Relaxed structures: amorphous Hf74Si26 oxynitride with 43% N

A learned potential made each cell by melting and quenching, and DFT then relaxed it at 0 K.

A cell of the glass, with its volume free (Hf27N26O35Si10), relaxed in r2SCAN+rVV10:
98
Lattice="10.7244 0 0 0 10.7244 0 0 0 10.7244" pbc="T T T"
N 10.498 8.519 0.029
Si 5.989 7.633 0.089
O 2.653 8.106 0.124
O 7.322 8.605 0.468
O 3.47 5.281 0.583
N 6.572 3.908 0.656
N 8.334 5.771 0.726
Si 1.238 8.059 0.885
N 0.555 1.052 1.126
Hf 2.654 1.727 1.11
Si 5.924 2.316 1.096
O 4.36 2.882 1.447
O 9.558 3.163 1.409
N 0.701 6.495 1.387
Hf 10.075 10.107 1.528
N 5.57 7.021 1.603
Hf 5.071 4.912 1.855
Hf 2.052 5.02 2.133
O 3.19 0.221 2.223
N 1.741 3.07 2.293
Hf 7.678 7.404 2.295
N 1.105 9.019 2.311
Hf 8.049 4.073 2.473
N 6.747 2.067 2.561
N 9.086 8.809 3.007
Hf 10.65 2.329 3.062
Si 2.399 9.824 3.08
O 9.582 0.552 3.214
N 3.661 5.489 3.289
N 8.84 6.047 3.358
Hf 10.617 7.076 3.388
O 3.452 8.695 3.524
N 6.264 4.947 3.577
Hf 4.751 7.298 3.631
O 0.717 5.194 3.72
O 9.154 3.311 3.931
O 6.684 7.672 4.008
Si 8.89 10.08 4.122
Hf 6.01 1.346 4.331
O 4.358 2.659 4.374
O 1.775 10.581 4.41
O 7.404 10.504 4.682
Hf 4.648 4.574 5.039
N 0.752 2.397 5.137
Hf 7.593 5.946 5.065
N 4.483 0.158 5.342
N 0.625 7.406 5.319
Hf 2.956 1.619 5.374
O 4.508 6.606 5.545
O 9.689 10.101 5.545
Hf 0.57 4.476 5.585
O 2.655 4.725 5.751
O 6.919 2.061 5.925
Hf 0.961 9.328 5.896
O 6.423 4.658 6.241
N 9.23 4.929 6.209
N 8.008 7.458 6.362
Hf 2.658 6.697 6.552
Si 4.248 9.803 6.596
Hf 7.877 0.287 6.749
Si 0.155 1.886 6.677
N 2.836 8.806 6.66
O 1.403 0.69 6.989
Hf 9.903 6.887 7.024
N 9.258 1.716 7.11
O 3.602 2.286 7.051
Hf 7.964 3.562 7.077
O 5.521 8.947 7.171
O 0.663 3.212 7.519
N 0.9 5.751 7.54
O 10.676 8.757 7.548
Hf 7.072 7.866 8.008
O 3.747 10.632 8.096
O 6.506 0.859 8.198
N 3.526 6.75 8.364
N 8.127 9.608 8.387
Si 1.966 0.554 8.648
Si 1.067 4.415 8.561
Hf 4.787 1.807 8.694
O 5.285 3.686 8.764
O 9.021 6.946 8.865
O 7.999 4.179 9.016
Hf 3.389 8.625 9.048
O 0.362 1.026 9.085
O 2.526 4.113 9.103
O 1.656 9.765 9.157
Hf 10.128 9.789 9.171
Hf 4.16 5.178 9.419
O 2.815 1.496 9.715
N 6.238 6.336 9.67
O 0.019 4.353 9.844
O 5.282 8.842 9.908
Hf 7.01 10.482 10.028
Si 7.272 5.002 10.25
Hf 9.998 6.234 10.485
N 5.653 1.178 10.617
Hf 10.072 2.043 10.571
N 8.91 0.337 10.668

A cell of the glass, with its volume free (Hf29N28O36Si10), relaxed in r2SCAN+rVV10:
103
Lattice="10.7704 0 0 0 10.7704 0 0 0 10.7704" pbc="T T T"
O 4.712 5.292 0.045
Si 1.922 6.596 0.054
Si 2.333 1.964 0.201
O 9.11 0.012 0.434
O 3.82 2.745 0.429
Hf 3.648 9.43 0.356
Hf 7.411 9.542 0.387
Hf 9.084 3.685 0.471
N 3.297 7.454 0.702
Hf 5.767 1.951 0.906
Hf 10.484 9.149 0.896
O 7.68 2.477 1.27
Hf 7.437 6.521 1.442
N 1.665 5.72 1.499
N 1.794 9.537 1.658
N 6.643 0.215 1.789
N 4.087 0.378 1.814
N 1.73 1.62 1.811
N 10.543 3.479 1.809
Hf 3.921 5.521 1.983
O 7.686 8.385 2.137
Si 2.415 0.142 2.365
N 8.495 5.136 2.425
N 10.497 7.56 2.427
O 5.393 3.045 2.593
Hf 10.594 5.474 2.62
N 5.886 5.957 2.553
O 9.841 10.107 2.609
Hf 1.854 7.737 2.725
Hf 8.508 0.907 2.774
Si 0.554 2.419 2.792
Si 5.348 10.466 2.771
O 5.083 8.919 3.018
O 3.139 4.182 3.292
O 3.465 6.734 3.526
Hf 3.727 2.278 3.621
Hf 6.964 4.337 3.636
O 10.197 1.676 3.735
Hf 8.919 8.661 3.774
O 2.625 0.333 3.978
O 7.491 2.366 4.08
O 5.205 0.614 4.165
O 1.486 2.662 4.172
Hf 5.337 7.371 4.332
N 8.041 10.504 4.428
O 1.688 8.486 4.477
N 0.282 5.369 4.596
O 5.714 5.287 5.004
N 7.291 7.689 4.974
Hf 2.057 4.497 5.107
Hf 6.762 0.92 5.376
N 3.939 2.915 5.513
O 8.13 4.561 5.534
N 9.818 8.06 5.596
Hf 2.745 9.686 5.577
O 0.408 10.535 5.567
O 4.297 8.516 5.671
Hf 0.231 1.729 5.777
Hf 9.635 6.048 6.029
Si 10.663 9.251 6.437
N 3.151 5.656 6.46
Hf 4.818 4.566 6.569
Hf 7.703 8.546 6.748
N 9.523 2.602 6.789
N 1.593 3.054 6.764
Si 8.09 3.429 6.771
O 6.431 10.285 6.803
Si 3.118 2.21 6.892
N 6.63 2.519 7.008
N 3.098 0.521 7.053
N 1.376 8.825 7.214
O 9.427 9.789 7.429
N 0.147 5.71 7.609
Hf 1.865 6.773 7.595
O 8.556 6.998 7.741
O 0.418 1.072 8.073
N 4.174 2.979 8.09
O 8.088 4.424 8.094
O 6.029 7.967 8.091
O 5.601 5.385 8.399
Si 5.715 2.309 8.456
Hf 0.136 3.326 8.488
Hf 5.499 9.839 8.543
Hf 1.918 10.392 8.567
N 3.543 9.004 9.074
Hf 9.496 0.318 9.151
Si 6.924 4.775 9.189
O 7.559 10.2 9.209
N 2.667 6.048 9.338
O 5.502 1.015 9.443
Hf 9.576 6.531 9.392
Hf 4.712 7.122 9.598
O 9.461 2.317 9.709
O 6.334 3.279 9.697
Hf 3.435 4.13 9.653
O 0.269 9.97 9.822
N 1.695 3.044 9.861
O 10.293 4.754 9.964
O 2.659 0.493 10.315
O 0.573 7.396 10.29
N 7.776 5.532 10.387
N 5.61 8.745 10.639
O 8.868 8.048 10.681

A cell of the glass, with its volume free (Hf28N26O35Si9), relaxed in r2SCAN+rVV10:
98
Lattice="10.783 0 0 0 10.783 0 0 0 10.783" pbc="T T T"
Si 10.299 10.069 0.09
Hf 5.102 1.725 0.16
O 9.758 0.805 0.346
N 0.977 5.137 0.333
N 3.629 6.112 0.307
O 9.21 6.463 0.431
Hf 5.222 7.511 0.537
O 6.144 0.042 0.748
O 6.513 5.344 0.676
O 6.772 2.725 0.76
Si 1.999 6.46 0.76
O 3.435 0.788 0.931
Hf 2.631 9.68 0.893
Si 2.556 2.192 1.349
N 10.082 8.993 1.343
N 3.898 3.285 1.514
O 8.684 3.979 1.571
Si 7.064 4.113 1.68
Hf 8.279 7.993 1.695
O 3.872 8.409 1.745
Hf 10.269 5.353 1.886
N 1.287 6.658 2.297
N 6.272 8.029 2.399
N 1.562 10.036 2.51
O 8.201 10.06 2.732
Hf 6.215 10.166 2.743
O 1.889 1.911 2.772
Si 4.471 4.073 3.02
Hf 0.332 8.377 2.99
N 6.205 4 3.105
N 9.362 6.885 3.082
N 3.913 5.629 3.368
Si 1.462 0.551 3.575
O 5.76 1.19 3.682
N 10.728 4.522 3.796
Hf 4.632 7.593 3.779
O 4.625 9.704 3.936
O 10.762 0.975 4.118
Hf 2.003 5.933 4.117
O 3.974 3.111 4.352
N 2.648 7.843 4.416
Hf 8.906 10.772 4.489
N 8.506 1.969 4.56
O 10.513 9.32 4.713
Hf 6.743 2.802 4.8
O 2.446 0.193 4.865
Hf 9.538 5.85 4.87
O 7.016 9.752 4.935
Hf 10.389 2.852 5.082
Hf 4.526 0.459 5.22
O 1.53 2.6 5.428
O 8.056 4.565 5.548
N 0.459 6.935 5.529
Si 2.964 3.235 5.687
N 5.584 7.439 5.753
Hf 2.202 9.085 5.896
O 2.646 4.838 5.964
N 8.248 7.421 6.048
Si 6.908 8.544 6.017
O 6.12 1.303 6.213
O 5.851 3.969 6.49
Hf 10.027 8.325 6.506
O 8.934 10.188 6.537
O 10.484 4.586 6.557
Hf 6.703 5.821 6.596
O 3.997 9.747 6.601
O 3.725 2.226 6.72
O 9.82 2.083 7.067
Hf 1.27 5.867 7.281
O 0.696 9.839 7.289
N 2.493 7.661 7.595
O 6.563 9.047 7.607
Hf 5.521 2.371 7.821
Hf 4.524 8.027 7.823
Hf 9.061 3.905 7.916
Hf 9.726 0.303 8.023
N 10.647 7.092 8.239
O 5.368 6.168 8.281
N 7.976 5.703 8.356
N 7.371 3.08 8.799
O 1.691 4.414 8.771
Hf 1.107 8.599 8.959
O 8.072 0.587 9.16
O 5.293 0.825 9.159
N 9.808 9.314 9.357
N 4.817 3.447 9.517
Hf 6.407 4.837 9.491
Hf 8.875 7.274 9.489
Hf 6.494 9.86 9.547
N 9.95 3.406 9.672
N 4.648 8.818 9.741
Si 0.742 3.807 10.059
O 1.127 10.284 10.33
Hf 3.251 4.284 10.402
Hf 8.504 2.19 10.479
N 7.254 8.183 10.514
N 1.789 2.651 10.731
O 1.757 7.903 10.763

A cell of the glass, with its volume free (Hf27N26O35Si10), relaxed in r2SCAN+rVV10:
98
Lattice="10.6161 0 0 0 10.6161 0 0 0 10.6161" pbc="T T T"
O 1.584 0.645 0.131
Si 3.231 4.181 0.055
O 6.437 6.68 0.314
N 1.878 3.168 0.405
N 2.469 5.583 0.524
N 4.278 1.234 0.649
Hf 6.16 2.17 0.679
O 4.803 3.978 0.653
Hf 0.432 5.184 0.844
N 9.046 6.192 0.932
N 7.516 0.519 0.976
N 3.065 8.204 1.071
O 0.213 9.222 1.194
Hf 5.066 8.066 1.401
Hf 2.491 1.384 1.725
Hf 9.214 1.806 1.777
Hf 7.974 4.722 1.874
O 0.692 6.75 2.208
Hf 9.531 7.874 2.196
O 7.17 2.845 2.326
N 9.823 3.906 2.259
O 7.484 8.231 2.28
N 0.432 1.481 2.605
Hf 1.796 8.482 2.632
N 5.232 9.263 2.96
Hf 7.101 10.264 2.969
O 4.97 6.576 3.068
O 2.665 3.07 3.242
N 2.466 10.508 3.257
O 5.627 1.049 3.634
Hf 0.695 3.237 3.684
O 7.278 5.171 3.741
N 8.605 1.008 3.761
N 10.584 8.948 3.769
O 9.114 6.863 3.949
Hf 0.518 0.226 4.248
Hf 6.838 7.276 4.151
Hf 6.971 2.474 4.332
N 2.778 7.868 4.377
Hf 4.119 10.218 4.365
Si 4.125 6.846 4.461
O 7.678 9.123 4.649
Hf 3.73 3.25 5.012
O 0.422 4.696 5.045
O 8.686 3.23 5.16
Hf 8.978 5.203 5.219
O 3.762 5.447 5.252
O 5.224 7.715 5.332
Hf 9.391 8.38 5.448
N 0.885 1.99 5.504
O 5.64 3.473 5.515
N 4.066 1.266 5.859
Si 2.096 8.189 5.919
N 7.771 6.777 6.045
O 2.202 9.855 5.981
N 6.996 1.273 6.159
Hf 8.975 1.4 6.19
N 10.095 10.266 6.231
O 0.656 7.522 6.259
N 2.887 3.474 6.78
Hf 0.702 3.703 6.918
Hf 2.377 1.094 6.953
O 3.16 7.64 7.028
Hf 5.672 2.128 7.206
N 9.595 4.986 7.157
Hf 3.485 5.455 7.407
Si 7.064 6.978 7.586
O 9.646 2.546 7.669
O 9.387 8.248 7.655
O 1.562 5.489 7.757
O 5.516 6.205 7.799
Si 9.754 9.836 7.831
O 6.658 3.68 8.132
Hf 10.493 6.512 8.142
N 6.623 8.54 8.133
O 8.501 0.16 8.281
Hf 4.638 8.486 8.368
O 1.391 2.106 8.485
O 3.669 10.545 8.51
Hf 8.728 3.913 8.848
N 7.912 6.119 8.891
O 0.223 9.896 9.043
O 3.928 4.339 9.109
O 5.881 1.161 9.222
O 3.716 7.009 9.386
O 10.373 4.846 9.59
Hf 5.93 4.969 9.623
Hf 7.308 9.938 9.698
Si 4.535 0.28 9.919
N 0.882 7.421 9.891
Si 0.987 2.008 10.08
N 5.268 9.381 10.239
N 8.788 8.527 10.341
Si 10.565 8.81 10.256
O 10.001 2.176 10.418
Si 8.056 6.947 10.388
Si 2.49 7.128 10.508
N 7.397 3.819 10.598

A cell of the glass, with its volume free (Hf29N28O36Si10), relaxed in r2SCAN+rVV10:
103
Lattice="10.7794 0 0 0 10.7794 0 0 0 10.7794" pbc="T T T"
Hf 8.521 3.084 0.001
Hf 0.96 4.127 0.14
Hf 2.38 1.409 0.184
Hf 4.962 2.999 0.405
N 0.303 7.698 0.481
O 8.611 6.739 0.697
N 6.791 3.837 0.831
Hf 10.46 0.226 0.96
Hf 7.379 10.734 1.245
O 9.118 9.61 1.335
N 8.912 1.508 1.39
N 0.924 2.12 1.392
O 5.909 1.257 1.499
O 3.679 1.799 1.639
N 9.466 4.247 1.634
Hf 2.021 8.57 1.586
O 1.216 5.351 1.676
O 6.359 6.542 1.843
Hf 10.195 6.396 1.975
O 3.313 7.057 2.223
O 3.819 9.679 2.236
O 6.662 9.271 2.366
O 0.786 9.983 2.412
Hf 7.444 4.716 2.484
Hf 5.045 8.043 2.486
O 3.71 4.297 2.72
Hf 2.307 2.673 2.966
Hf 9.807 2.777 3.049
O 9.526 8.021 2.996
O 1.028 7.478 3.144
Hf 4.642 0.642 3.302
Hf 2.151 5.815 3.538
O 8.77 5.79 3.707
N 7.867 3.149 3.839
Hf 7.717 7.677 3.769
N 0.988 3.931 3.862
N 2.709 1.109 4.058
Si 4.71 4.271 4.074
O 6.129 5.142 4.098
Hf 10.497 9.331 4.123
O 10.037 0.781 4.286
N 5.103 2.657 4.253
O 6.673 0.676 4.423
N 5.656 7.977 4.376
O 8.261 9.374 4.639
Si 6.69 2.282 4.764
N 3.778 5.324 5.043
O 4.532 10.336 5.112
O 1.635 9.233 5.156
N 9.968 3.255 5.49
Si 0.656 4.25 5.555
Hf 8.111 4.709 5.566
N 1.256 5.936 5.571
Si 10.166 1.585 5.726
O 7.669 6.893 5.674
Hf 6.509 9.739 5.689
Hf 2.715 0.065 5.774
Hf 5.284 6.677 5.929
O 10.267 8.262 5.892
O 0.803 1.032 6.339
N 7.102 2.703 6.46
Si 2.82 5.224 6.517
O 6.418 5.188 6.748
Hf 1.369 7.863 6.711
N 1.799 3.79 6.753
O 9.187 0.936 6.964
O 5.468 8.374 6.965
N 9.363 5.349 7.089
N 3.184 6.822 7.22
Hf 8.992 7.47 7.231
O 3.704 1.232 7.255
O 7.867 9.145 7.258
N 6.356 0.28 7.537
Si 7.653 1.438 7.533
N 4.065 4.53 7.761
N 1.959 9.702 7.853
Hf 0.346 0.152 8.218
Hf 2.891 2.894 8.235
Hf 6.032 3.874 8.207
Si 4.902 0.743 8.341
N 10.762 7.635 8.51
Si 9.239 4.678 8.572
Hf 6.324 9.006 8.713
O 7.872 2.037 9.021
O 1.477 1.51 9.068
O 7.9 7.484 9.118
Hf 3.714 6.16 9.189
N 4.439 10.122 9.187
N 4.997 2.185 9.263
N 7.704 4.708 9.253
Si 2.874 9.477 9.323
N 10.207 3.822 9.593
O 5.394 7.339 9.648
O 1.64 5.685 9.683
Si 1.06 7.253 9.798
N 10.127 10.383 9.843
N 2.667 7.912 9.968
O 5.146 4.874 10.079
O 7.328 9.769 10.299
N 2.807 3.358 10.367
Hf 9.269 8.543 10.353
Hf 6.844 6.133 10.51
O 2.09 10.196 10.721

A cell of the glass, with its volume free (Hf27N26O35Si10), relaxed in r2SCAN+rVV10:
98
Lattice="10.7511 0 0 0 10.7511 0 0 0 10.7511" pbc="T T T"
Hf 0.539 2.303 0.059
O 9.579 4.009 0.051
O 10.393 8.511 0.072
O 9.67 0.973 0.167
Hf 5.273 2.737 0.242
Si 4.622 6.799 0.172
N 4.837 5.076 0.275
Hf 3.107 0.506 0.501
Hf 2.665 4.748 0.559
O 3.02 6.838 0.586
O 7.26 2.02 0.707
N 3.204 2.694 0.78
N 0.633 5.863 0.855
Hf 1.268 7.91 1.013
O 8.286 6.299 1.106
N 5.747 7.456 1.264
Hf 8.234 0.137 1.369
Hf 6.395 5.459 1.778
O 0.4 3.226 1.86
O 5.533 3.222 2.192
Hf 9.812 5.105 2.185
O 9.176 9.443 2.22
O 3.63 10.065 2.241
O 7.923 4.274 2.484
N 1.897 1.066 2.591
O 3.117 4.779 2.568
Hf 5.039 8.736 2.672
O 6.68 10.402 2.7
O 8.872 1.6 2.878
N 1.268 8.891 2.885
Hf 3.357 2.744 2.984
O 9.967 6.776 3.301
Si 2.236 10.272 3.294
Hf 7.197 2.601 3.356
N 3.644 7.515 3.359
O 5.459 5.564 3.544
Hf 0.183 2.112 3.567
Si 3.848 5.861 3.634
Hf 10.135 8.677 3.747
O 10.23 4.171 3.951
Si 6.988 10.158 4.305
O 10.72 0.193 4.448
N 4.641 2.181 4.475
N 1.873 3.025 4.515
O 5.625 9.286 4.621
O 8.201 9.123 4.716
O 7.895 3.458 4.986
N 2.814 5.674 4.961
Hf 2.442 7.76 5.041
N 2.693 10.169 5.013
N 7.051 0.886 5.09
Si 2.017 4.392 5.616
Hf 9.373 4.61 5.684
Hf 2.988 1.583 5.845
Si 5.632 1.68 5.769
N 0.412 8.253 5.82
O 10.06 2.724 6.261
Hf 0.496 10.322 6.3
Hf 4.455 9.615 6.433
N 3.865 7.667 6.497
N 0.634 4.996 6.58
Hf 8.317 1.706 6.656
N 8.845 6.526 6.672
N 4.587 0.848 6.823
N 6.407 2.623 6.849
Hf 8.269 8.668 6.778
O 2.714 3.474 6.864
N 9.289 10.556 6.914
O 1.382 1.271 7.016
O 5.607 5.17 7.438
Hf 0.24 6.912 7.455
N 6.336 9.013 7.457
Hf 0.816 3.099 7.735
Si 6.506 3.905 7.821
Hf 5.346 7.087 7.79
N 8.247 4.142 7.933
Si 8.486 5.811 8.22
O 3.327 9.727 8.179
O 0.714 9.893 8.415
O 9.236 8.523 8.516
N 7.785 1.024 8.652
O 1.677 7.546 8.697
O 10.194 2.131 8.909
O 7.317 6.664 9.007
Si 2.072 9.121 8.96
Hf 9.564 10.492 9.107
N 9.889 6.115 9.164
Hf 6.271 10.502 9.165
O 6.364 3.44 9.421
O 4.642 7.571 9.513
N 1.244 4.05 9.685
Hf 8.301 2.659 9.822
O 1.695 1.008 9.991
Si 10.73 5.109 10.216
N 4.954 0.715 10.447
N 7.737 9.699 10.389
Hf 8.58 7.743 10.457
O 2.3 9.31 10.598
